Relaxed structures: In0.125Ga0.875As0.125P0.875/Al0.25Ga0.75As on GaAs(001)

Each layer is strained to the substrate's lattice, and an alloy is one quasirandom cell.

A superlattice of the two layers (Al7As27Ga38In3P21), relaxed in r2SCAN:
96
Lattice="7.9917 0 0 0 7.9917 0 0 0 33.1621" pbc="T T T"
Ga 4.054 0.003 0.686
In 7.944 0.003 0.659
Ga 4.007 3.993 0.722
Ga 7.985 3.992 0.71
P 1.999 3.987 2.039
As 2.087 0.009 2.106
P 5.909 0 2.135
P 5.996 3.994 2.058
Ga 5.977 2.013 3.415
Ga 2.015 2.054 3.441
Ga 2.009 5.937 3.402
Ga 5.98 5.977 3.411
P 7.989 2.003 4.726
P 0.016 5.986 4.704
P 3.978 5.972 4.725
P 4.001 2.015 4.764
Ga 0.014 4.002 6.037
Ga 0.02 7.983 6.033
Ga 3.979 7.97 6.049
Ga 3.987 4.011 6.053
P 5.993 4.078 7.298
P 6.003 7.903 7.322
P 1.991 0.006 7.406
P 2.007 3.986 7.382
Ga 2.011 2.014 8.75
In 5.977 2.014 8.737
Ga 1.971 5.976 8.701
Ga 6.023 5.968 8.687
P 7.987 5.893 10.02
P 0.093 2.098 10.111
As 4.002 5.991 10.102
P 3.904 2.002 10.191
Ga 4.011 0.026 11.505
Ga 0.016 4.014 11.48
Ga 3.976 3.974 11.521
In 7.968 7.969 11.46
P 5.997 3.992 12.812
P 5.904 0.008 12.908
P 1.989 4.014 12.856
As 2.075 7.979 12.956
Ga 5.981 2.026 14.185
Ga 1.999 2.069 14.235
Ga 5.967 5.97 14.176
Ga 2.008 5.926 14.263
P 4.004 2.032 15.537
P 7.973 2.014 15.52
P 7.964 5.98 15.517
P 4.01 5.963 15.552
Ga 4.001 0.005 16.827
Al 7.984 0.001 16.818
Ga 4.008 3.994 16.881
Ga 7.969 3.998 16.852
As 1.991 0.001 18.236
As 5.996 0.003 18.25
As 1.986 3.997 18.261
As 5.996 3.995 18.293
Al 1.995 1.993 19.66
Ga 5.993 1.99 19.687
Al 1.996 6.001 19.66
Ga 5.992 6.003 19.682
As 0.006 1.995 21.087
As 3.987 1.997 21.086
As 0.004 5.999 21.084
As 3.989 5.997 21.085
Ga 3.996 -0.001 22.504
Ga 3.998 3.998 22.502
Ga 7.99 3.999 22.5
Ga 7.991 7.99 22.502
As 1.995 0.003 23.914
As 5.997 0.001 23.914
As 1.998 3.995 23.917
As 5.995 3.996 23.917
Al 1.992 1.996 25.326
Ga 5.998 1.996 25.33
Ga 1.995 5.998 25.324
Ga 5.999 5.997 25.328
As 3.993 1.985 26.729
As 3.996 6.007 26.73
As 0.003 1.991 26.751
As 0.002 6.001 26.75
Ga 3.995 3.996 28.111
Al 0.003 0.001 28.178
Ga 4 0 28.168
Ga 0.006 3.998 28.156
As 5.971 3.998 29.53
As 2.002 0 29.599
As 2.027 3.997 29.553
As 5.994 7.989 29.595
Al 2.026 2.018 30.988
Ga 5.972 2.031 30.973
Al 2.025 5.974 30.99
Ga 5.97 5.961 30.98
As 7.988 2.106 32.335
As 7.989 5.885 32.342
As 4.009 2.009 32.436
As 4.006 5.983 32.443
